Relaxed point defects in ZrSn2O6 (P-31m)

Each is one defect in a periodic cell, named by the atoms that it adds and removes. Nearby atoms may have rearranged, and its site needn't be the most stable one. Unless it was free, the lattice is the bulk crystal's, which may come from another functional.

One O vacancy (O47Sn16Zr8, charge -2), loosely relaxed in r2SCAN:
71
Lattice="10.5332 0 0 5.2666 9.122 0 2.6333 -4.561 9.158" pbc="T T T"
Zr 5.356 0.007 0.004
Zr 7.878 4.507 0.023
Zr 13.181 4.608 0.024
O 4.583 1.524 1.137
O 12.188 3.298 1.142
O 9.864 7.605 1.124
O 7.125 -0.002 1.194
O 9.66 1.517 1.208
O 7.034 2.987 1.217
O 4.383 4.557 1.222
O 9.651 4.563 1.196
O 6.906 5.813 1.156
O 12.312 6.131 1.206
O 14.936 7.602 1.221
Sn 2.572 1.42 2.02
Sn 7.846 7.685 2.028
Sn 7.903 1.521 2.343
Sn 5.251 3.023 2.317
Sn 10.544 3.054 2.302
Sn 5.278 6.066 2.339
Sn 10.526 6.098 2.285
Sn 13.178 7.601 2.343
O 13.991 3.004 3.339
O 8.75 6.112 3.335
O 6.174 -1.556 3.428
O 3.598 -0.008 3.428
O 8.74 0.007 3.439
O 6.165 1.539 3.437
O 8.785 3.054 3.401
O 6.122 4.529 3.447
O 11.363 4.591 3.43
O 14.035 6.061 3.412
O 11.291 -1.536 3.47
O 11.296 1.558 3.46
Zr 5.199 -0.021 4.531
Zr 13.149 4.494 4.531
Zr 7.944 4.619 4.531
Zr 10.569 0.019 4.57
O 4.364 1.536 5.749
O 14.946 4.557 5.715
O 4.382 -1.577 5.803
O 9.616 -1.52 5.752
O 7.027 0.004 5.798
O 12.306 -0.003 5.796
O 9.646 1.554 5.82
O 12.265 3.038 5.801
O 7.055 3.056 5.768
O 9.666 4.557 5.807
O 12.281 6.048 5.798
O 7.039 6.091 5.767
Sn 10.523 -3.021 6.784
Sn 15.812 3.03 6.785
Sn 5.277 -3.055 6.912
Sn 7.88 -1.524 6.858
Sn 13.182 -1.523 6.893
Sn 7.901 1.515 6.878
Sn 13.165 1.527 6.882
Sn 10.526 3.04 6.926
O 8.831 -3.025 7.927
O 14.106 3.04 7.92
O 16.657 4.571 7.944
O 3.51 -3.062 8.019
O 11.429 -1.589 7.957
O 6.149 -1.54 8.003
O 8.752 -0.025 7.965
O 14.036 0.02 7.955
O 11.422 1.53 8.006
O 6.163 1.601 7.97
O 8.774 3.05 8.031
O 11.378 4.554 8.052
Zr 18.279 4.558 9.108

One O vacancy (O47Sn16Zr8, charge -1, atomic moments summing to 0.8 μB), loosely relaxed in r2SCAN:
71
Lattice="10.5332 0 0 5.2666 9.122 0 2.6333 -4.561 9.158" pbc="T T T"
Zr 5.335 0.002 0.003
Zr 7.888 4.531 0.016
Zr 13.175 4.588 0.019
O 9.776 7.602 1.144
O 7.096 -0.004 1.193
O 4.511 1.521 1.152
O 9.66 1.514 1.199
O 7.026 3.011 1.21
O 12.244 3.161 1.156
O 4.398 4.559 1.205
O 9.665 4.559 1.187
O 6.972 5.955 1.169
O 12.3 6.109 1.201
O 14.936 7.605 1.208
Sn 2.594 1.403 2.122
Sn 7.859 7.71 2.132
Sn 7.902 1.526 2.328
Sn 5.248 3.023 2.311
Sn 10.549 3.049 2.287
Sn 5.284 6.069 2.312
Sn 10.519 6.098 2.286
Sn 13.178 7.594 2.327
O 13.989 2.984 3.339
O 8.74 6.135 3.336
O 6.172 -1.552 3.417
O 11.345 -1.525 3.43
O 8.75 0.005 3.42
O 6.164 1.537 3.426
O 11.349 1.54 3.421
O 8.795 3.05 3.394
O 6.128 4.539 3.424
O 11.372 4.582 3.41
O 14.05 6.065 3.401
O 3.584 -0.01 3.482
Zr 13.148 4.513 4.543
Zr 7.937 4.604 4.54
Zr 5.242 -0.022 4.559
Zr 10.556 0.019 4.569
O 9.619 -1.517 5.747
O 14.941 4.555 5.719
O 4.387 -1.57 5.806
O 7.041 0.007 5.799
O 12.296 -0.008 5.79
O 4.367 1.526 5.758
O 9.646 1.551 5.803
O 12.27 3.034 5.789
O 7.047 3.057 5.772
O 9.666 4.561 5.792
O 7.031 6.088 5.769
O 12.285 6.056 5.792
Sn 10.516 -3.019 6.79
Sn 15.8 3.026 6.795
Sn 5.275 -3.055 6.906
Sn 7.887 -1.52 6.869
Sn 13.177 -1.526 6.89
Sn 7.904 1.524 6.885
Sn 13.162 1.518 6.878
Sn 10.528 3.043 6.909
O 8.816 -3.029 7.938
O 14.085 3.036 7.933
O 16.63 4.568 7.945
O 3.509 -3.066 8.017
O 11.419 -1.574 7.962
O 6.151 -1.536 7.996
O 8.762 -0.011 7.977
O 14.034 0.008 7.969
O 11.419 1.53 7.993
O 6.157 1.582 7.974
O 8.778 3.059 8.025
O 11.374 4.555 8.042
Zr 18.26 4.56 9.082

One O vacancy (O119Sn40Zr20, charge +2), loosely relaxed in r2SCAN:
179
Lattice="-5.2666 9.122 9.158 -5.2666 -9.122 9.158 10.5332 9.122 4.579" pbc="T T T"
O 0.907 1.446 3.283
O -1.718 -3.017 3.388
O -1.758 0.002 3.394
O -1.721 3.022 3.388
O 3.624 3.12 3.48
Zr -2.634 -4.563 4.58
Zr -0.038 0.005 4.62
Zr 2.622 4.628 4.619
O 1.763 0.002 5.744
O 1.749 3.026 5.736
O -0.877 -1.537 5.751
O -0.878 1.542 5.75
O -0.867 4.577 5.765
O 4.399 4.582 5.777
O 1.732 6.122 5.78
O 7.025 6.101 5.769
O 4.383 7.601 5.771
O 7.052 9.124 5.763
Sn -2.641 -1.526 6.863
Sn -2.642 1.528 6.865
Sn 2.632 1.523 6.858
Sn 5.272 3.047 6.854
Sn 0.008 3.059 6.862
Sn -0.021 6.098 6.883
Sn 5.276 6.094 6.874
Sn 2.635 7.615 6.885
Sn 7.896 7.603 6.883
Sn 7.894 10.646 6.884
O -1.773 0.001 7.948
O 0.876 1.533 7.95
O -4.42 -7.632 8.008
O -4.402 -4.581 7.984
O -1.746 -3.037 7.966
O -4.381 -1.536 7.976
O 0.877 -1.529 7.95
O -4.381 1.539 7.976
O -1.746 3.04 7.965
O 3.52 3.03 7.957
O -4.401 4.584 7.983
O 0.871 4.58 7.961
O 6.14 4.563 7.97
O -1.761 6.102 7.989
O 3.519 6.103 7.972
O -4.419 7.635 8.01
O 0.867 7.607 7.996
O 6.155 7.596 7.982
O 3.494 9.124 7.993
O 6.153 10.651 7.984
Zr -0.029 0.002 9.135
Zr -2.627 4.556 9.149
Zr 2.65 4.571 9.135
Zr -2.629 -4.55 9.15
Zr -5.266 0.002 9.161
Zr 0.009 9.124 9.175
Zr 5.27 9.123 9.17
O -0.904 -1.529 10.33
O -3.509 0.002 10.343
O 1.754 0.002 10.286
O -0.904 1.531 10.33
O 4.375 1.518 10.343
O -3.511 3.045 10.349
O 1.704 3.061 10.294
O 4.398 4.556 10.347
O 1.773 6.106 10.328
O 7.019 6.083 10.348
O 7.045 9.124 10.34
O 1.773 12.141 10.329
O 7.019 12.165 10.348
O 4.398 13.693 10.348
O -3.477 -6.163 10.36
O -0.875 -4.57 10.351
O -3.513 -3.041 10.351
O -0.873 4.574 10.35
O -3.474 6.168 10.356
O -0.912 7.589 10.403
O 4.395 7.59 10.351
O 1.76 9.124 10.36
O -0.914 10.658 10.404
O 4.395 10.657 10.351
Sn 2.579 -1.556 11.348
Sn 2.579 1.559 11.347
Sn -5.26 -6.099 11.409
Sn -0.027 -3.034 11.442
Sn -2.647 -1.509 11.447
Sn -2.646 1.513 11.448
Sn -0.026 3.036 11.44
Sn 5.254 3.033 11.449
Sn -5.261 3.061 11.448
Sn -5.257 6.106 11.407
Sn 0.065 6.05 11.442
Sn 0.065 12.198 11.441
Sn -5.264 -3.055 11.45
Sn 5.269 6.072 11.456
Sn 2.655 7.603 11.452
Sn 2.655 10.643 11.453
Sn 5.269 12.175 11.455
Sn 5.255 15.216 11.453
Sn -2.532 7.462 11.64
Sn -2.533 10.788 11.643
O -4.359 7.692 12.429
O -4.38 -4.594 12.533
O 0.874 -1.522 12.516
O 3.363 0.002 12.488
O 0.874 1.525 12.516
O 3.498 2.996 12.53
O 0.89 4.53 12.542
O -4.378 4.601 12.53
O 0.892 7.591 12.548
O -1.808 9.125 12.541
O 0.892 10.657 12.548
O 0.89 13.716 12.543
O 3.497 15.251 12.531
O -7.007 -3.038 12.555
O -1.761 -3.012 12.556
O -4.391 -1.538 12.559
O -7.036 0.002 12.555
O -1.77 0.002 12.552
O -4.391 1.543 12.558
O -7.005 3.044 12.555
O -1.761 3.017 12.555
O -1.643 6.007 12.637
O 3.516 6.081 12.552
O 3.499 9.123 12.558
O 3.517 12.167 12.552
Zr 4.976 0.003 13.564
Zr -7.901 -4.554 13.738
Zr -5.272 0.003 13.743
Zr 0 0.002 13.732
Zr 2.638 4.547 13.735
Zr 2.638 13.7 13.735
Zr -2.646 4.497 13.778
Zr 0.071 9.125 13.774
O -3.509 0.002 14.942
O -0.885 1.525 14.929
O 4.383 1.5 14.905
O -3.536 3.005 14.94
O 1.758 3.024 14.927
O -6.134 4.55 14.927
O -0.868 4.544 14.935
O 4.416 4.546 14.909
O -3.519 6.103 14.892
O 1.759 6.09 14.917
O -0.878 7.604 14.907
O 4.39 7.586 14.927
O 1.785 9.126 14.924
O -0.878 10.644 14.908
O 4.391 10.663 14.927
O 1.759 12.158 14.918
O 4.418 13.704 14.907
O 4.381 16.748 14.901
O -6.168 -1.502 14.96
O -6.168 1.507 14.963
Sn -2.633 1.512 16.045
Sn -5.29 3.028 16.045
Sn 0.009 3.031 16.031
Sn -5.257 6.068 16.021
Sn 0.006 6.078 16.012
Sn -2.633 7.604 16.014
Sn 2.648 7.595 16.033
Sn 2.649 10.656 16.035
Sn -7.919 -1.51 16.059
Sn -7.92 1.513 16.062
O -1.748 3.023 17.13
O -4.396 4.547 17.121
O 0.873 4.562 17.128
O -1.747 6.095 17.114
O 0.887 7.593 17.117
O -1.763 9.124 17.115
O 0.887 10.656 17.119
O -7.117 0 17.243
O -4.4 1.519 17.156
O -7.029 3.02 17.155
Zr -2.616 4.555 18.295
Zr 0.011 9.123 18.293
O -3.563 6.064 19.454
O 1.742 6.106 19.521
O -0.891 7.607 19.503
O 1.753 9.123 19.527
O 1.745 12.142 19.521

One O vacancy (O119Sn40Zr20, charge +1, atomic moments summing to 0.7 μB), loosely relaxed in r2SCAN:
179
Lattice="-5.2666 9.122 9.158 -5.2666 -9.122 9.158 10.5332 9.122 4.579" pbc="T T T"
O 0.882 1.484 3.343
O -1.73 -3.022 3.387
O -1.769 0.003 3.397
O -1.731 3.029 3.386
O 3.533 3.03 3.406
Zr -2.632 -4.558 4.582
Zr -0.017 0.006 4.602
Zr -2.632 4.563 4.581
Zr 2.631 4.568 4.585
O -0.886 -1.532 5.763
O 1.76 0.003 5.766
O -0.887 1.538 5.763
O 1.745 3.025 5.755
O -0.868 4.567 5.765
O 4.402 4.566 5.766
O 1.746 6.095 5.76
O 7.025 6.1 5.764
O 4.391 7.597 5.755
O 7.051 9.125 5.759
Sn -2.641 -1.522 6.866
Sn -2.641 1.526 6.868
Sn 2.635 1.524 6.867
Sn 0 3.049 6.87
Sn 5.271 3.046 6.871
Sn -0.007 6.092 6.865
Sn 5.273 6.088 6.862
Sn 2.638 7.608 6.855
Sn 7.898 7.604 6.88
Sn 7.897 10.646 6.881
O -4.409 -7.627 7.998
O -4.403 -4.573 7.979
O -1.753 -3.035 7.971
O -4.385 -1.534 7.974
O 0.88 -1.527 7.965
O -1.777 0.002 7.962
O -4.386 1.538 7.974
O 0.879 1.532 7.966
O -1.753 3.039 7.97
O 3.516 3.036 7.971
O -4.402 4.577 7.978
O 0.867 4.574 7.963
O 6.138 4.568 7.971
O -1.751 6.098 7.978
O 3.521 6.102 7.961
O -4.408 7.631 7.998
O 0.887 7.599 7.965
O 6.15 7.596 7.973
O 3.5 9.125 7.965
O 6.149 10.653 7.974
Zr -0.025 0.002 9.142
Zr 2.638 4.584 9.142
Zr -2.63 -4.563 9.158
Zr -5.267 0.002 9.161
Zr -2.63 4.569 9.157
Zr 0.031 9.124 9.156
Zr 5.261 9.124 9.16
O -3.499 -6.141 10.338
O -0.873 -4.574 10.35
O -3.514 -3.039 10.347
O -0.895 -1.531 10.337
O -3.504 0.003 10.345
O 1.758 0.003 10.305
O -0.896 1.536 10.336
O -3.513 3.044 10.345
O 1.715 3.061 10.308
O -0.873 4.579 10.348
O 4.395 4.557 10.346
O -3.499 6.147 10.336
O 1.754 6.101 10.342
O 7.015 6.087 10.346
O 4.387 7.589 10.347
O 1.774 9.124 10.349
O 7.031 9.124 10.343
O 4.387 10.659 10.347
O 1.755 12.147 10.342
O 7.016 12.161 10.346
O 4.395 13.693 10.345
O 4.377 1.522 10.35
O -0.866 7.606 10.356
O -0.865 10.642 10.357
Sn -5.253 -6.093 11.423
Sn -5.264 -3.052 11.446
Sn -0.021 -3.045 11.443
Sn 2.588 -1.551 11.369
Sn -2.641 -1.515 11.448
Sn -2.64 1.521 11.448
Sn 2.587 1.557 11.369
Sn -0.021 3.05 11.44
Sn -5.262 3.058 11.445
Sn -5.252 6.099 11.425
Sn 5.267 12.175 11.45
Sn 5.258 3.039 11.453
Sn 0.018 6.083 11.455
Sn 5.266 6.074 11.452
Sn -2.586 7.614 11.501
Sn 2.643 7.602 11.453
Sn -2.586 10.636 11.502
Sn 2.643 10.646 11.453
Sn 0.018 12.166 11.456
Sn 5.259 15.21 11.453
O -4.391 -4.581 12.538
O 0.878 -1.528 12.522
O -1.765 0.003 12.548
O 3.398 0.003 12.503
O 0.877 1.534 12.522
O 3.5 3.006 12.536
O -4.389 4.586 12.537
O 0.869 4.555 12.548
O -4.384 7.647 12.499
O 0.869 13.694 12.55
O 3.501 15.244 12.536
O -7.008 -3.036 12.557
O -1.76 -3.029 12.551
O -4.388 -1.535 12.552
O -7.032 0.003 12.559
O -4.388 1.541 12.552
O -7.006 3.043 12.557
O -1.759 3.035 12.55
O -1.734 6.097 12.563
O 3.518 6.085 12.553
O 0.898 7.592 12.56
O -1.735 9.124 12.635
O 3.503 9.124 12.555
O 0.898 10.657 12.561
O 3.518 12.165 12.551
Zr 5.025 0.003 13.593
Zr -5.268 0.003 13.737
Zr 0.006 0.003 13.726
Zr -2.635 4.559 13.744
Zr 2.632 4.558 13.736
Zr 2.634 13.691 13.735
Zr 0.052 9.124 13.772
O -6.16 -1.51 14.942
O -3.498 0.003 14.915
O -6.161 1.515 14.944
O -0.877 1.53 14.914
O 4.389 1.504 14.913
O -3.522 3.032 14.919
O 1.757 3.027 14.922
O 4.406 4.549 14.914
O -6.135 4.561 14.924
O -0.864 4.561 14.924
O -3.522 6.103 14.912
O 1.758 6.089 14.929
O -0.871 7.595 14.935
O 4.389 7.588 14.928
O 1.794 9.126 14.941
O -0.872 10.654 14.935
O 4.39 10.662 14.927
O 1.759 12.161 14.929
O 4.408 13.702 14.913
O 4.39 16.744 14.912
Sn -7.907 -1.513 16.049
Sn -2.63 1.52 16.014
Sn -5.274 3.036 16.023
Sn 0.006 3.038 16.021
Sn -5.266 6.08 16.028
Sn 0.005 6.08 16.031
Sn -2.631 7.604 16.024
Sn 2.647 7.598 16.038
Sn 2.648 10.654 16.039
Sn -7.907 1.516 16.052
O -4.38 1.529 17.124
O -7.018 3.026 17.139
O -1.746 3.026 17.12
O -4.401 4.554 17.121
O 0.871 4.558 17.13
O -1.751 6.091 17.13
O 0.892 7.592 17.135
O -1.763 9.125 17.13
O 0.893 10.658 17.135
O -7.091 0.001 17.207
Zr -2.63 4.543 18.301
Zr 0.011 9.125 18.3
O -3.552 6.066 19.468
O 1.744 6.104 19.517
O -0.889 7.606 19.508
O 1.758 9.125 19.521
O 1.745 12.144 19.518
